Relaxed structures from a DFT study of C at the Σ13 (431)[-111] symmetric tilt grain boundary in bcc Mo

They can include metastable forms and reference structures, such as a clean host or a free molecule. Learned potentials proposed many of the starting structures, and made any amorphous part.

A slab (CMo160), relaxed in r2SCAN with the first 24 atoms held:
161
Lattice="10.9146 0 0 -4.5478 9.2756 0 0 0 36.94" pbc="T T F"
Mo -0.585 2.224 16.757
Mo 2.144 2.224 16.757
Mo 4.873 2.224 16.757
Mo 7.601 2.224 16.757
Mo -4.319 8.871 17.565
Mo -1.59 8.871 17.565
Mo 1.139 8.871 17.565
Mo 3.868 8.871 17.565
Mo -0.819 6.332 17.856
Mo 1.911 6.332 17.856
Mo 4.639 6.332 17.856
Mo 7.368 6.332 17.856
Mo 1.452 1.682 19.084
Mo 4.18 1.682 19.084
Mo 6.909 1.682 19.084
Mo 9.638 1.682 19.084
Mo -2.052 4.222 19.363
Mo 0.677 4.222 19.363
Mo 3.405 4.222 19.363
Mo 6.134 4.222 19.363
Mo -2.862 6.845 20.187
Mo -0.134 6.845 20.187
Mo 2.595 6.845 20.187
Mo 5.324 6.845 20.187
Mo -3.419 7.453 6.494
Mo -0.691 7.453 6.495
Mo 2.038 7.453 6.495
Mo 4.767 7.453 6.495
Mo 0.182 5.033 7.017
Mo 2.911 5.033 7.017
Mo 5.639 5.033 7.017
Mo 8.368 5.033 7.017
Mo 1.144 2.531 7.618
Mo 3.872 2.531 7.618
Mo 6.601 2.531 7.618
Mo 9.33 2.531 7.618
Mo 2.036 0.056 8.11
Mo 4.764 0.056 8.11
Mo 7.493 0.056 8.109
Mo 10.222 0.056 8.11
Mo -1.565 6.817 8.769
Mo 1.163 6.817 8.769
Mo 3.892 6.817 8.769
Mo 6.621 6.817 8.769
Mo -0.678 4.315 9.372
Mo 2.051 4.315 9.372
Mo 4.779 4.315 9.372
Mo 7.508 4.315 9.372
Mo 0.265 1.815 9.998
Mo 2.994 1.815 9.998
Mo 5.722 1.815 9.998
Mo 8.451 1.815 9.998
Mo -3.393 8.613 10.602
Mo -0.665 8.613 10.602
Mo 2.064 8.613 10.602
Mo 4.793 8.613 10.602
Mo -2.491 6.1 11.256
Mo 0.238 6.1 11.256
Mo 2.967 6.1 11.256
Mo 5.695 6.1 11.256
Mo -1.596 3.59 11.849
Mo 1.133 3.59 11.849
Mo 3.861 3.59 11.849
Mo 6.59 3.59 11.849
Mo 2.064 1.086 12.498
Mo 4.793 1.086 12.498
Mo 7.521 1.086 12.498
Mo 10.25 1.086 12.498
Mo -1.612 7.889 13.09
Mo 1.116 7.888 13.09
Mo 3.845 7.888 13.09
Mo 6.574 7.889 13.09
Mo -0.673 5.381 13.701
Mo 2.055 5.381 13.701
Mo 4.784 5.382 13.7
Mo 7.512 5.382 13.7
Mo 0.238 2.875 14.312
Mo 2.966 2.875 14.312
Mo 5.695 2.876 14.311
Mo 8.424 2.875 14.312
Mo 1.165 0.371 15.007
Mo 3.893 0.37 15.007
Mo 6.622 0.37 15.007
Mo 9.351 0.37 15.007
Mo -2.529 7.184 15.521
Mo 0.2 7.184 15.522
Mo 2.929 7.184 15.521
Mo 5.658 7.184 15.521
Mo -1.609 4.633 16.148
Mo 1.12 4.632 16.148
Mo 3.849 4.632 16.149
Mo 6.577 4.631 16.148
Mo -3.892 9.256 20.792
Mo -1.162 9.255 20.792
Mo 1.567 9.256 20.791
Mo 4.296 9.255 20.792
Mo -0.263 2.532 21.415
Mo 2.466 2.531 21.416
Mo 5.194 2.532 21.416
Mo 7.921 2.532 21.415
Mo -1.119 4.99 21.925
Mo 1.612 4.991 21.931
Mo 4.343 4.991 21.93
Mo 7.068 4.992 21.933
Mo -2.046 7.499 22.631
Mo 0.683 7.495 22.631
Mo 3.412 7.497 22.631
Mo 6.141 7.497 22.631
Mo 1.59 0.728 23.236
Mo 4.32 0.728 23.241
Mo 7.048 0.728 23.24
Mo 9.774 0.728 23.239
Mo 0.651 3.235 23.849
Mo 3.383 3.234 23.849
Mo 8.838 3.236 23.849
Mo 6.11 3.233 23.85
Mo -0.215 5.715 24.444
Mo 2.518 5.704 24.432
Mo 5.234 5.708 24.443
Mo 7.966 5.707 24.445
Mo -3.884 8.214 25.094
Mo -1.157 8.218 25.086
Mo 1.577 8.211 25.086
Mo 4.306 8.211 25.093
Mo -0.222 1.444 25.676
Mo 2.506 1.443 25.685
Mo 5.232 1.445 25.686
Mo 7.96 1.45 25.684
Mo -1.14 3.945 26.341
Mo 1.605 3.951 26.331
Mo 4.332 3.958 26.337
Mo 7.047 3.969 26.338
Mo -2.026 6.444 26.946
Mo 0.685 6.413 26.884
Mo 3.428 6.443 26.957
Mo 6.149 6.449 26.954
Mo 2.502 8.947 27.536
Mo -2.959 8.938 27.563
Mo -0.219 8.928 27.581
Mo 5.22 8.943 27.582
Mo 8.91 2.204 28.145
Mo 3.454 2.146 28.179
Mo 0.711 2.152 28.17
Mo 6.168 2.162 28.19
Mo -0.24 4.682 28.807
Mo 2.49 4.656 28.808
Mo 5.192 4.691 28.835
Mo 7.921 4.687 28.83
Mo 1.561 7.124 29.331
Mo -1.154 7.163 29.309
Mo 7.004 7.161 29.332
Mo 4.297 7.145 29.412
Mo 2.474 0.381 29.93
Mo 10.665 0.371 29.924
Mo 5.197 0.353 30.016
Mo 7.944 0.406 29.958
Mo -1.154 2.822 30.42
Mo 1.59 2.793 30.438
Mo 7.01 2.842 30.444
Mo 4.307 2.8 30.466
C 2.419 8.198 30.747

A slab (CMo160), relaxed in r2SCAN with the first 24 atoms held:
161
Lattice="10.9146 0 0 -4.5478 9.2756 0 0 0 36.94" pbc="T T F"
Mo -0.585 2.224 16.757
Mo 2.144 2.224 16.757
Mo 4.873 2.224 16.757
Mo 7.601 2.224 16.757
Mo -4.319 8.871 17.565
Mo -1.59 8.871 17.565
Mo 1.139 8.871 17.565
Mo 3.868 8.871 17.565
Mo -0.819 6.332 17.856
Mo 1.911 6.332 17.856
Mo 4.639 6.332 17.856
Mo 7.368 6.332 17.856
Mo 1.452 1.682 19.084
Mo 4.18 1.682 19.084
Mo 6.909 1.682 19.084
Mo 9.638 1.682 19.084
Mo -2.052 4.222 19.363
Mo 0.677 4.222 19.363
Mo 3.405 4.222 19.363
Mo 6.134 4.222 19.363
Mo -2.862 6.845 20.187
Mo -0.134 6.845 20.187
Mo 2.595 6.845 20.187
Mo 5.324 6.845 20.187
Mo -3.422 7.448 6.494
Mo -0.693 7.448 6.494
Mo 2.035 7.448 6.494
Mo 4.764 7.448 6.494
Mo 0.18 5.029 7.017
Mo 2.908 5.029 7.017
Mo 5.637 5.029 7.017
Mo 8.365 5.029 7.017
Mo 1.141 2.527 7.618
Mo 3.87 2.527 7.618
Mo 6.599 2.527 7.618
Mo 9.327 2.527 7.618
Mo 2.033 0.052 8.109
Mo 4.762 0.052 8.11
Mo 7.491 0.052 8.109
Mo 10.219 0.052 8.109
Mo -1.567 6.813 8.769
Mo 1.161 6.813 8.769
Mo 3.89 6.813 8.769
Mo 6.619 6.813 8.769
Mo -0.68 4.311 9.372
Mo 2.049 4.311 9.372
Mo 4.777 4.311 9.372
Mo 7.506 4.311 9.372
Mo 0.263 1.812 9.998
Mo 2.992 1.812 9.998
Mo 5.72 1.812 9.998
Mo 8.449 1.812 9.998
Mo -3.395 8.609 10.602
Mo -0.666 8.609 10.602
Mo 2.062 8.609 10.602
Mo 4.791 8.609 10.602
Mo -2.492 6.097 11.256
Mo 0.236 6.097 11.256
Mo 2.965 6.097 11.256
Mo 5.693 6.097 11.256
Mo -1.598 3.587 11.849
Mo 1.131 3.587 11.849
Mo 3.859 3.587 11.849
Mo 6.588 3.587 11.849
Mo 2.063 1.083 12.498
Mo 4.792 1.083 12.498
Mo 7.52 1.083 12.498
Mo 10.249 1.083 12.498
Mo -1.614 7.886 13.09
Mo 1.115 7.886 13.09
Mo 3.844 7.886 13.09
Mo 6.572 7.886 13.09
Mo -0.675 5.379 13.7
Mo 2.054 5.379 13.701
Mo 4.783 5.379 13.701
Mo 7.511 5.379 13.7
Mo 0.236 2.874 14.312
Mo 2.965 2.873 14.312
Mo 5.694 2.874 14.311
Mo 8.422 2.874 14.312
Mo 1.164 0.369 15.008
Mo 3.892 0.369 15.007
Mo 6.621 0.369 15.008
Mo 9.35 0.369 15.008
Mo -2.529 7.183 15.521
Mo 0.199 7.182 15.521
Mo 2.928 7.182 15.521
Mo 5.657 7.182 15.521
Mo -1.61 4.632 16.149
Mo 1.119 4.632 16.149
Mo 3.849 4.632 16.149
Mo 6.577 4.631 16.149
Mo -3.89 9.256 20.793
Mo -1.162 9.255 20.795
Mo 1.567 9.256 20.793
Mo 4.296 9.256 20.793
Mo -0.261 2.533 21.416
Mo 2.467 2.532 21.415
Mo 5.195 2.531 21.416
Mo 7.923 2.532 21.413
Mo -1.116 4.991 21.934
Mo 1.613 4.993 21.933
Mo 4.341 4.991 21.933
Mo 7.07 4.993 21.929
Mo -2.044 7.5 22.63
Mo 0.684 7.496 22.633
Mo 3.412 7.497 22.628
Mo 6.143 7.499 22.626
Mo 1.591 0.73 23.244
Mo 4.319 0.729 23.24
Mo 7.048 0.727 23.24
Mo 9.775 0.731 23.239
Mo 0.658 3.233 23.847
Mo 3.383 3.233 23.847
Mo 6.117 3.231 23.846
Mo 8.841 3.239 23.847
Mo -0.222 5.709 24.443
Mo 2.509 5.708 24.444
Mo 5.239 5.708 24.44
Mo 7.966 5.711 24.439
Mo -3.878 8.216 25.089
Mo -1.147 8.209 25.095
Mo 1.576 8.21 25.092
Mo 4.314 8.213 25.086
Mo 2.503 1.441 25.693
Mo 5.227 1.446 25.687
Mo 7.956 1.436 25.687
Mo -0.227 1.452 25.688
Mo -1.144 3.949 26.316
Mo 4.338 3.948 26.32
Mo 1.594 3.955 26.331
Mo 7.059 3.957 26.336
Mo -2.03 6.446 26.94
Mo 6.17 6.438 26.931
Mo 3.443 6.461 26.941
Mo 0.713 6.43 26.96
Mo -2.965 8.943 27.575
Mo -0.213 8.916 27.595
Mo 2.497 8.943 27.558
Mo 5.24 8.945 27.571
Mo 3.424 2.132 28.19
Mo 6.152 2.148 28.173
Mo 0.695 2.198 28.188
Mo 8.869 2.151 28.171
Mo -0.295 4.677 28.83
Mo 2.627 4.661 28.753
Mo 5.244 4.665 28.824
Mo 7.926 4.677 28.829
Mo -1.215 7.209 29.341
Mo 4.343 7.173 29.3
Mo 7.039 7.152 29.332
Mo 1.556 7.005 29.453
Mo 5.181 0.34 29.937
Mo 7.874 0.336 29.917
Mo 2.452 0.355 29.938
Mo 10.666 0.413 29.927
C 1.169 5.119 30.279
Mo 4.3 2.777 30.443
Mo -1.252 2.76 30.467
Mo 7.032 2.773 30.454
Mo 1.525 3.075 30.472

A slab (CMo160), relaxed in r2SCAN with the first 24 atoms held:
161
Lattice="10.9146 0 0 -4.5478 9.2756 0 0 0 36.94" pbc="T T F"
Mo -0.585 2.224 16.757
Mo 2.144 2.224 16.757
Mo 4.873 2.224 16.757
Mo 7.601 2.224 16.757
Mo -4.319 8.871 17.565
Mo -1.59 8.871 17.565
Mo 1.139 8.871 17.565
Mo 3.868 8.871 17.565
Mo -0.819 6.332 17.856
Mo 1.911 6.332 17.856
Mo 4.639 6.332 17.856
Mo 7.368 6.332 17.856
Mo 1.452 1.682 19.084
Mo 4.18 1.682 19.084
Mo 6.909 1.682 19.084
Mo 9.638 1.682 19.084
Mo -2.052 4.222 19.363
Mo 0.677 4.222 19.363
Mo 3.405 4.222 19.363
Mo 6.134 4.222 19.363
Mo -2.862 6.845 20.187
Mo -0.134 6.845 20.187
Mo 2.595 6.845 20.187
Mo 5.324 6.845 20.187
Mo -3.422 7.448 6.494
Mo -0.693 7.448 6.494
Mo 2.036 7.448 6.494
Mo 4.764 7.448 6.494
Mo 0.18 5.029 7.017
Mo 2.909 5.029 7.017
Mo 5.637 5.029 7.017
Mo 8.366 5.029 7.017
Mo 1.141 2.527 7.618
Mo 3.87 2.527 7.618
Mo 6.599 2.527 7.618
Mo 9.327 2.527 7.618
Mo 2.034 0.052 8.109
Mo 4.762 0.052 8.109
Mo 7.491 0.052 8.109
Mo 10.219 0.052 8.109
Mo -1.567 6.814 8.769
Mo 1.162 6.813 8.769
Mo 3.89 6.813 8.769
Mo 6.619 6.813 8.769
Mo -0.68 4.311 9.372
Mo 2.049 4.311 9.372
Mo 4.778 4.311 9.372
Mo 7.506 4.311 9.372
Mo 0.263 1.812 9.998
Mo 2.992 1.812 9.998
Mo 5.721 1.812 9.998
Mo 8.449 1.812 9.998
Mo -3.395 8.61 10.602
Mo -0.666 8.61 10.602
Mo 2.063 8.61 10.602
Mo 4.791 8.61 10.602
Mo -2.492 6.097 11.256
Mo 0.236 6.097 11.256
Mo 2.965 6.097 11.256
Mo 5.694 6.097 11.256
Mo -1.598 3.587 11.849
Mo 1.131 3.587 11.849
Mo 3.86 3.587 11.849
Mo 6.588 3.587 11.849
Mo 2.063 1.083 12.498
Mo 4.792 1.083 12.498
Mo 7.52 1.083 12.498
Mo 10.249 1.083 12.498
Mo -1.614 7.886 13.09
Mo 1.115 7.886 13.09
Mo 3.844 7.886 13.09
Mo 6.572 7.886 13.09
Mo -0.675 5.38 13.7
Mo 2.054 5.38 13.7
Mo 4.783 5.38 13.701
Mo 7.511 5.38 13.7
Mo 0.237 2.874 14.312
Mo 2.965 2.874 14.312
Mo 5.694 2.874 14.311
Mo 8.422 2.874 14.312
Mo 1.164 0.369 15.007
Mo 3.892 0.369 15.008
Mo 6.621 0.369 15.008
Mo 9.35 0.369 15.008
Mo -2.529 7.183 15.521
Mo 0.199 7.183 15.521
Mo 2.928 7.183 15.521
Mo 5.657 7.183 15.521
Mo -1.609 4.631 16.148
Mo 1.12 4.632 16.149
Mo 3.848 4.631 16.148
Mo 6.577 4.632 16.149
Mo -3.89 9.254 20.792
Mo -1.159 9.255 20.792
Mo 1.568 9.254 20.794
Mo 4.296 9.255 20.794
Mo -0.264 2.53 21.414
Mo 2.468 2.532 21.414
Mo 5.195 2.532 21.417
Mo 7.921 2.532 21.416
Mo -1.118 4.993 21.93
Mo 1.613 4.989 21.926
Mo 4.34 4.993 21.936
Mo 7.066 4.993 21.933
Mo -2.043 7.495 22.627
Mo 0.691 7.495 22.631
Mo 3.413 7.494 22.633
Mo 6.141 7.496 22.632
Mo 1.595 0.724 23.232
Mo 4.326 0.724 23.239
Mo 7.048 0.727 23.238
Mo 9.774 0.724 23.235
Mo 0.651 3.232 23.84
Mo 3.387 3.234 23.848
Mo 8.833 3.237 23.845
Mo 6.107 3.239 23.853
Mo -0.214 5.709 24.437
Mo 7.963 5.712 24.445
Mo 2.514 5.707 24.456
Mo 5.234 5.71 24.461
Mo -3.876 8.208 25.086
Mo -1.138 8.206 25.086
Mo 1.591 8.204 25.105
Mo 4.302 8.207 25.096
Mo 2.509 1.439 25.672
Mo 5.24 1.443 25.683
Mo -0.225 1.454 25.661
Mo 7.955 1.454 25.68
Mo 1.588 3.939 26.309
Mo -1.138 3.963 26.325
Mo 4.327 3.959 26.349
Mo 7.04 3.971 26.345
Mo -2.008 6.438 26.927
Mo 0.716 6.429 26.951
Mo 3.45 6.438 26.98
Mo 6.16 6.461 26.965
Mo 5.253 8.985 27.529
Mo -2.937 8.928 27.556
Mo -0.204 8.922 27.567
Mo 2.513 8.951 27.595
Mo 0.669 2.112 28.153
Mo 3.448 2.112 28.161
Mo 6.149 2.181 28.158
Mo 8.875 2.187 28.168
Mo 2.337 4.448 28.778
Mo -0.291 4.681 28.82
Mo 7.923 4.687 28.816
Mo 5.154 4.731 28.88
Mo 1.656 7.148 29.307
Mo -1.102 7.174 29.347
Mo 7.171 7.174 29.333
C 3.445 5.946 29.445
Mo 4.585 7.517 29.478
Mo 2.508 0.356 29.927
Mo 7.866 0.511 29.95
Mo 5.202 0.38 29.969
Mo -0.217 0.458 29.958
Mo 4.327 2.75 30.446
Mo 1.545 2.731 30.474
Mo -1.167 2.84 30.452
Mo 6.988 2.878 30.455

A slab (CMo159), relaxed in r2SCAN with the first 24 atoms held:
160
Lattice="10.9146 0 0 -4.5478 9.2756 0 0 0 36.94" pbc="T T F"
Mo -0.585 2.224 16.757
Mo 2.144 2.224 16.757
Mo 4.873 2.224 16.757
Mo 7.601 2.224 16.757
Mo -4.319 8.871 17.565
Mo -1.59 8.871 17.565
Mo 1.139 8.871 17.565
Mo 3.868 8.871 17.565
Mo -0.819 6.332 17.856
Mo 1.911 6.332 17.856
Mo 4.639 6.332 17.856
Mo 7.368 6.332 17.856
Mo 1.452 1.682 19.084
Mo 4.18 1.682 19.084
Mo 6.909 1.682 19.084
Mo 9.638 1.682 19.084
Mo -2.052 4.222 19.363
Mo 0.677 4.222 19.363
Mo 3.405 4.222 19.363
Mo 6.134 4.222 19.363
Mo -2.862 6.845 20.187
Mo -0.134 6.845 20.187
Mo 2.595 6.845 20.187
Mo 5.324 6.845 20.187
Mo -3.424 7.446 6.494
Mo -0.695 7.446 6.494
Mo 2.033 7.446 6.494
Mo 4.762 7.446 6.494
Mo 0.178 5.026 7.017
Mo 2.906 5.026 7.017
Mo 5.635 5.026 7.017
Mo 8.364 5.026 7.017
Mo 1.139 2.524 7.618
Mo 3.868 2.524 7.618
Mo 6.597 2.524 7.618
Mo 9.325 2.524 7.618
Mo 2.032 0.049 8.109
Mo 4.76 0.049 8.109
Mo 7.489 0.049 8.109
Mo 10.217 0.049 8.109
Mo -1.569 6.811 8.769
Mo 1.16 6.811 8.769
Mo 3.888 6.811 8.769
Mo 6.617 6.811 8.769
Mo -0.682 4.309 9.372
Mo 2.047 4.309 9.372
Mo 4.776 4.309 9.372
Mo 7.504 4.309 9.372
Mo 0.262 1.81 9.998
Mo 2.99 1.81 9.998
Mo 5.719 1.81 9.998
Mo 8.448 1.81 9.998
Mo -3.396 8.607 10.602
Mo -0.668 8.607 10.602
Mo 2.061 8.607 10.602
Mo 4.79 8.607 10.602
Mo -2.494 6.095 11.256
Mo 0.235 6.095 11.256
Mo 2.964 6.095 11.256
Mo 5.692 6.095 11.256
Mo -1.599 3.586 11.849
Mo 1.13 3.586 11.849
Mo 3.858 3.586 11.849
Mo 6.587 3.585 11.849
Mo 2.062 1.082 12.498
Mo 4.79 1.081 12.498
Mo 7.519 1.081 12.498
Mo 10.248 1.081 12.498
Mo -1.615 7.885 13.09
Mo 1.114 7.885 13.09
Mo 3.843 7.885 13.09
Mo 6.571 7.885 13.09
Mo -0.675 5.378 13.701
Mo 2.053 5.378 13.7
Mo 4.782 5.378 13.7
Mo 7.511 5.378 13.7
Mo 0.236 2.873 14.312
Mo 2.965 2.873 14.312
Mo 5.693 2.873 14.311
Mo 8.422 2.873 14.312
Mo 1.163 0.368 15.008
Mo 3.892 0.368 15.008
Mo 6.62 0.368 15.008
Mo 9.349 0.368 15.008
Mo -2.53 7.182 15.521
Mo 0.199 7.182 15.522
Mo 2.928 7.182 15.521
Mo 5.656 7.182 15.521
Mo -1.609 4.631 16.149
Mo 1.119 4.631 16.149
Mo 3.848 4.631 16.149
Mo 6.577 4.631 16.148
Mo -3.887 9.255 20.792
Mo -1.162 9.256 20.795
Mo 1.57 9.255 20.792
Mo 4.3 9.256 20.795
Mo -0.261 2.532 21.417
Mo 2.464 2.531 21.415
Mo 5.195 2.532 21.415
Mo 7.925 2.534 21.414
Mo -1.116 4.991 21.932
Mo 1.613 4.99 21.935
Mo 4.342 4.991 21.93
Mo 7.072 4.992 21.931
Mo -2.043 7.495 22.63
Mo 0.683 7.494 22.631
Mo 3.414 7.493 22.629
Mo 6.143 7.495 22.631
Mo 1.586 0.727 23.244
Mo 4.319 0.725 23.236
Mo 7.052 0.722 23.231
Mo 9.777 0.724 23.233
Mo 3.381 3.233 23.846
Mo 6.113 3.233 23.842
Mo 0.651 3.233 23.854
Mo 8.844 3.227 23.851
Mo -0.217 5.701 24.445
Mo 2.508 5.705 24.441
Mo 5.237 5.707 24.441
Mo 7.968 5.705 24.446
Mo -3.884 8.211 25.094
Mo -1.153 8.206 25.096
Mo 1.581 8.2 25.089
Mo 4.313 8.215 25.086
Mo 2.489 1.439 25.674
Mo 5.25 1.434 25.664
Mo 7.967 1.438 25.674
Mo -0.218 1.452 25.709
Mo -1.128 3.95 26.341
Mo 4.336 3.966 26.319
Mo 7.054 3.96 26.33
Mo 1.609 3.952 26.358
Mo 3.436 6.429 26.949
Mo 6.166 6.443 26.945
Mo -2.028 6.437 26.95
Mo 0.709 6.421 26.952
Mo -0.239 8.91 27.557
Mo 2.491 8.916 27.561
Mo 5.22 8.944 27.58
Mo -2.962 8.953 27.588
Mo 3.496 2.126 28.046
Mo 6.181 2.153 28.157
Mo 8.864 2.16 28.162
Mo 0.716 2.206 28.283
Mo 5.199 4.648 28.835
Mo -0.3 4.662 28.788
Mo 7.92 4.687 28.831
Mo 2.45 4.59 28.867
Mo 1.574 7.124 29.319
Mo 4.293 7.12 29.328
Mo 7.03 7.145 29.324
Mo -1.159 7.167 29.325
C 2.249 2.641 29.793
Mo 7.873 0.345 29.933
Mo 5.172 0.388 29.895
Mo 10.564 0.363 29.901
Mo 2.4 0.482 29.899
Mo -1.267 2.811 30.421
Mo 4.245 2.773 30.383
Mo 7.085 2.767 30.452

A slab (CMo159), relaxed in r2SCAN with the first 24 atoms held:
160
Lattice="10.9146 0 0 -4.5478 9.2756 0 0 0 36.94" pbc="T T F"
Mo -0.585 2.224 16.757
Mo 2.144 2.224 16.757
Mo 4.873 2.224 16.757
Mo 7.601 2.224 16.757
Mo -4.319 8.871 17.565
Mo -1.59 8.871 17.565
Mo 1.139 8.871 17.565
Mo 3.868 8.871 17.565
Mo -0.819 6.332 17.856
Mo 1.911 6.332 17.856
Mo 4.639 6.332 17.856
Mo 7.368 6.332 17.856
Mo 1.452 1.682 19.084
Mo 4.18 1.682 19.084
Mo 6.909 1.682 19.084
Mo 9.638 1.682 19.084
Mo -2.052 4.222 19.363
Mo 0.677 4.222 19.363
Mo 3.405 4.222 19.363
Mo 6.134 4.222 19.363
Mo -2.862 6.845 20.187
Mo -0.134 6.845 20.187
Mo 2.595 6.845 20.187
Mo 5.324 6.845 20.187
Mo -3.421 7.449 6.495
Mo -0.692 7.449 6.494
Mo 2.037 7.449 6.494
Mo 4.765 7.449 6.495
Mo 0.181 5.03 7.018
Mo 2.909 5.03 7.018
Mo 5.638 5.03 7.017
Mo 8.367 5.03 7.017
Mo 1.142 2.528 7.618
Mo 3.871 2.528 7.618
Mo 6.599 2.528 7.618
Mo 9.328 2.528 7.618
Mo 2.034 0.053 8.109
Mo 4.763 0.053 8.11
Mo 7.492 0.053 8.11
Mo 10.22 0.053 8.11
Mo -1.566 6.814 8.769
Mo 1.162 6.814 8.769
Mo 3.891 6.814 8.769
Mo 6.62 6.814 8.769
Mo -0.679 4.312 9.372
Mo 2.05 4.312 9.372
Mo 4.778 4.312 9.372
Mo 7.507 4.312 9.372
Mo 0.264 1.812 9.998
Mo 2.993 1.812 9.998
Mo 5.721 1.812 9.998
Mo 8.45 1.812 9.998
Mo -3.394 8.61 10.602
Mo -0.666 8.61 10.602
Mo 2.063 8.61 10.602
Mo 4.792 8.61 10.602
Mo -2.492 6.098 11.256
Mo 0.237 6.098 11.256
Mo 2.966 6.098 11.256
Mo 5.694 6.098 11.256
Mo -1.597 3.587 11.849
Mo 1.132 3.587 11.849
Mo 3.86 3.588 11.849
Mo 6.589 3.588 11.849
Mo 2.064 1.084 12.498
Mo 4.792 1.083 12.498
Mo 7.521 1.084 12.498
Mo 10.249 1.083 12.498
Mo -1.613 7.887 13.09
Mo 1.116 7.887 13.09
Mo 3.844 7.886 13.09
Mo 6.573 7.887 13.09
Mo -0.674 5.38 13.7
Mo 2.055 5.38 13.701
Mo 4.783 5.38 13.7
Mo 7.512 5.38 13.7
Mo 0.237 2.874 14.312
Mo 2.966 2.874 14.311
Mo 5.694 2.874 14.312
Mo 8.423 2.874 14.311
Mo 1.164 0.369 15.007
Mo 3.893 0.369 15.008
Mo 6.621 0.369 15.007
Mo 9.35 0.369 15.008
Mo -2.529 7.183 15.521
Mo 0.2 7.183 15.521
Mo 2.928 7.183 15.522
Mo 5.657 7.183 15.521
Mo -1.609 4.632 16.149
Mo 1.12 4.632 16.148
Mo 3.848 4.632 16.149
Mo 6.577 4.632 16.148
Mo -3.891 9.255 20.793
Mo -1.166 9.257 20.797
Mo 1.566 9.254 20.793
Mo 4.297 9.257 20.798
Mo -0.263 2.532 21.415
Mo 2.463 2.53 21.416
Mo 5.192 2.529 21.415
Mo 7.923 2.53 21.415
Mo -1.118 4.99 21.931
Mo 1.61 4.99 21.929
Mo 4.341 4.988 21.931
Mo 7.069 4.987 21.932
Mo -2.048 7.494 22.63
Mo 0.68 7.497 22.627
Mo 3.41 7.492 22.628
Mo 6.143 7.493 22.628
Mo 1.579 0.728 23.247
Mo 4.313 0.725 23.242
Mo 7.043 0.726 23.236
Mo 9.771 0.719 23.238
Mo 3.379 3.23 23.845
Mo 6.11 3.225 23.846
Mo 0.653 3.226 23.859
Mo 8.842 3.222 23.851
Mo -0.226 5.702 24.437
Mo 2.504 5.702 24.439
Mo 5.234 5.701 24.439
Mo 7.962 5.7 24.443
Mo -3.881 8.21 25.09
Mo -1.164 8.209 25.09
Mo 1.572 8.207 25.09
Mo 4.305 8.21 25.076
Mo -0.222 1.446 25.713
Mo 2.497 1.444 25.698
Mo 5.223 1.439 25.687
Mo 7.965 1.439 25.687
Mo -1.133 3.944 26.333
Mo 4.333 3.945 26.32
Mo 7.064 3.943 26.324
Mo 1.601 3.954 26.33
Mo -2.022 6.435 26.937
Mo 0.687 6.445 26.923
Mo 3.412 6.41 26.938
Mo 6.157 6.424 26.944
Mo 5.197 8.9 27.541
Mo -2.971 8.932 27.59
Mo -0.257 8.934 27.577
Mo 2.489 8.931 27.559
Mo 6.163 2.15 28.148
Mo 8.898 2.144 28.208
Mo 0.725 2.171 28.219
Mo 3.421 2.187 28.179
Mo 2.461 4.693 28.743
Mo 7.925 4.625 28.838
Mo -0.244 4.664 28.758
Mo 5.214 4.66 28.828
Mo -1.152 7.138 29.324
Mo 4.252 7.099 29.334
Mo 7.053 7.09 29.312
Mo 1.576 7.152 29.31
Mo 10.479 0.115 29.919
Mo 2.353 0.449 29.914
Mo 5.171 0.377 29.906
Mo 7.846 0.383 29.937
C 0.826 1.716 30.424
Mo -0.922 2.749 30.415
Mo 4.4 2.789 30.429
Mo 6.988 2.817 30.443
